Relaxed surfaces of ZnSnGa2N4 (I-42m)

Miller indices refer to the conventional cell with roughly a = 4.6 Å, c = 9.3 Å. A slab's termination, or an adsorbate's site, needn't be the most stable one. Unless it was free, the lattice is the bulk crystal's, which may come from another functional.

A (111) slab (28 Ga, 56 N, 14 Sn and 14 Zn atoms), relaxed in r2SCAN with the first 44 atoms held:
112
Lattice="10.3996 0 0 4.0837 12.3774 0 0 0 25.0458" pbc="T T F"
Ga 2.089 1.026 10.576
Ga 3.11 4.121 10.576
Ga 4.131 7.215 10.576
Ga 5.152 10.309 10.576
N 3.582 2.249 10.921
N 4.594 5.347 10.949
N 5.624 8.438 10.921
N 6.636 11.535 10.949
Sn 9.379 0.337 11.345
Zn 10.4 3.431 11.345
Sn 11.421 6.526 11.345
Zn 12.441 9.62 11.345
N 0.606 1.531 11.754
N 1.618 4.597 11.754
N 2.648 7.72 11.754
N 3.66 10.786 11.754
Ga 7.289 2.742 12.114
Ga 8.31 5.836 12.114
Ga 9.331 8.93 12.114
Ga 10.352 12.025 12.114
N 7.752 0.874 12.487
N 8.782 3.965 12.459
N 9.793 7.062 12.487
N 10.824 10.154 12.459
Sn 4.179 2.052 12.883
Zn 5.2 5.147 12.883
Sn 6.221 8.241 12.883
Zn 7.242 11.335 12.883
N 4.776 0.124 13.292
N 5.806 3.247 13.292
N 6.818 6.313 13.292
N 7.848 9.436 13.292
Ga 1.069 1.363 13.652
Ga 2.089 4.457 13.652
Ga 3.11 7.552 13.652
Ga 4.131 10.646 13.652
N 2.552 2.589 14.025
N 3.582 5.681 13.997
N 4.594 8.778 14.025
N 5.624 11.869 13.997
Zn 8.358 0.674 14.421
Sn 9.379 3.768 14.421
Zn 10.4 6.862 14.421
Sn 11.421 9.957 14.421
N 10.637 12.083 5.733
N 10.799 11.995 6.809
N 4.626 1.905 7.738
Sn 11.398 3.104 7.738
N 6.675 8.094 7.737
Sn 13.44 9.291 7.747
Ga 3.236 0.697 7.807
Ga 4.236 3.704 7.801
N 5.6 5.016 7.82
Ga 5.289 6.884 7.797
Ga 6.28 9.891 7.801
N 7.643 11.208 7.822
Zn 2.214 6.134 8.511
Zn 4.253 12.322 8.514
N 1.591 1.232 8.647
N 2.592 4.253 8.641
N 3.639 7.417 8.639
N 4.636 10.443 8.643
N 8.778 0.543 9.243
N 9.809 3.632 9.207
N 10.817 6.727 9.234
N 11.855 9.819 9.219
Ga 11.419 11.65 9.242
Ga 8.386 2.416 9.281
Ga 9.385 5.457 9.276
Ga 10.431 8.604 9.284
Zn 5.182 1.72 9.708
Zn 7.219 7.914 9.709
Sn 6.215 4.814 9.785
Sn 8.26 11.002 9.789
N 6.804 2.873 10.173
N 7.842 6.021 10.172
N 8.847 9.062 10.172
N 9.888 12.209 10.173
N 9.932 1.835 14.755
N 10.972 4.972 14.78
N 11.981 8.036 14.782
N 13.017 11.18 14.765
Ga 5.272 0.046 15.17
Ga 6.233 3.046 15.174
Ga 7.196 6.232 15.237
Ga 8.222 9.254 15.229
N 7.689 4.288 15.509
N 9.758 10.549 15.513
N 8.764 7.393 15.574
N 6.681 1.244 15.658
Zn 2.999 2.466 16.017
Sn 4.182 5.466 16.114
Sn 6.347 11.655 16.094
N 3.827 0.611 16.309
N 4.74 3.455 16.318
Zn 5.27 8.538 16.339
N 5.786 6.652 16.353
N 6.836 9.738 16.356
Ga 13.834 10.835 16.537
Ga 10.725 1.608 16.551
Ga 12.586 7.881 16.839
Ga 11.506 4.748 16.856
N 4.583 12.21 17.03
N 1.428 2.931 17.101
N 2.475 6.025 17.064
N 3.537 9.127 17.101
Zn 8.469 4.436 17.194
Zn 10.328 9.963 17.19
Sn 9.606 7.134 17.471
Sn 5.334 1.695 17.57
N 9.909 5.226 17.989
N 11.01 8.466 17.976
